Relaxed structures: K2O

In K2O, every K atom was replaced by Na, Rb or Ag. Each began in the structure of K2O, and the atoms and the lattice relaxed within its symmetry.

K2O (Pnma), relaxed in PBEsol (VASP):
{"group": "Pnma", "cell": {"a": 6.799, "b": 4.295, "c": 8.128}, "sites": [["K", "4c", 0.0061, 0.25, 0.841], ["K", "4c", 0.1399, 0.25, 0.4142], ["O", "4c", 0.2453, 0.25, 0.0952]]}

K2O (Pnma), relaxed in BEEF-vdW (VASP):
{"group": "Pnma", "cell": {"a": 7.039, "b": 4.464, "c": 8.395}, "sites": [["K", "4c", 0.0052, 0.25, 0.8432], ["K", "4c", 0.1383, 0.25, 0.4124], ["O", "4c", 0.2453, 0.25, 0.0922]]}

K2O (Pnma), relaxed in optB88-vdW (SIESTA):
{"group": "Pnma", "cell": {"a": 6.871, "b": 4.289, "c": 8.116}, "sites": [["K", "4c", 0.0132, 0.25, 0.8357], ["K", "4c", 0.1432, 0.25, 0.418], ["O", "4c", 0.2476, 0.25, 0.0993]]}

Na2O (Pnma), relaxed in PBEsol (VASP):
{"group": "Pnma", "cell": {"a": 6.057, "b": 3.701, "c": 7.06}, "sites": [["Na", "4c", 0.0119, 0.25, 0.8386], ["Na", "4c", 0.1434, 0.25, 0.4199], ["O", "4c", 0.2471, 0.75, 0.6031]]}

Na2O (Pnma), relaxed in optB88-vdW (SIESTA):
{"group": "Pnma", "cell": {"a": 6.108, "b": 3.715, "c": 7.087}, "sites": [["Na", "4c", 0.0155, 0.25, 0.8363], ["Na", "4c", 0.1444, 0.25, 0.4215], ["O", "4c", 0.2457, 0.75, 0.6053]]}

Rb2O (Pnma), relaxed in PBEsol (VASP):
{"group": "Pnma", "cell": {"a": 7.06, "b": 4.598, "c": 8.683}, "sites": [["O", "4c", 0.2402, 0.25, 0.0921], ["Rb", "4c", 0.004, 0.25, 0.8456], ["Rb", "4c", 0.135, 0.25, 0.4099]]}

Rb2O (Pnma), relaxed in r2SCAN (VASP):
{"group": "Pnma", "cell": {"a": 7.155, "b": 4.619, "c": 8.67}, "sites": [["O", "4c", 0.2418, 0.25, 0.0946], ["Rb", "4c", 0.0086, 0.25, 0.8422], ["Rb", "4c", 0.1379, 0.25, 0.4131]]}

Rb2O (Pnma), relaxed in optB88-vdW (SIESTA):
{"group": "Pnma", "cell": {"a": 7.218, "b": 4.584, "c": 8.648}, "sites": [["O", "4c", 0.2432, 0.25, 0.0974], ["Rb", "4c", 0.0141, 0.25, 0.8387], ["Rb", "4c", 0.1406, 0.25, 0.4163]]}

Ag2O (Pnma), unstable to distortion according to a learned potential, relaxed in BEEF-vdW (VASP):
{"group": "Pnma", "cell": {"a": 7.113, "b": 3.159, "c": 8.287}, "sites": [["Ag", "4c", 0.0088, 0.25, 0.7932], ["Ag", "4c", 0.1917, 0.25, 0.4717], ["O", "4c", 0.2488, 0.75, 0.6941]]}

Ag2O (Pnma), unstable to distortion according to a learned potential, relaxed in optB88-vdW (SIESTA):
{"group": "Pnma", "cell": {"a": 7.06, "b": 3.107, "c": 8.132}, "sites": [["Ag", "4c", 0.0095, 0.25, 0.8054], ["Ag", "4c", 0.1825, 0.25, 0.4715], ["O", "4c", 0.246, 0.75, 0.694]]}

Rb2O (Pnma), held on the lattice of K2O, relaxed in PBEsol (VASP):
{"group": "Pnma", "cell": {"a": 6.799, "b": 4.295, "c": 8.128}, "sites": [["O", "4c", 0.2437, 0.25, 0.1065], ["Rb", "4c", 0.0213, 0.25, 0.8318], ["Rb", "4c", 0.1446, 0.25, 0.4233]]}

Rb2O (Pnma), held on the lattice of K2O, relaxed in optB88-vdW (SIESTA):
{"group": "Pnma", "cell": {"a": 6.87, "b": 4.289, "c": 8.116}, "sites": [["O", "4c", 0.2445, 0.25, 0.1085], ["Rb", "4c", 0.0232, 0.25, 0.8297], ["Rb", "4c", 0.1461, 0.25, 0.4254]]}
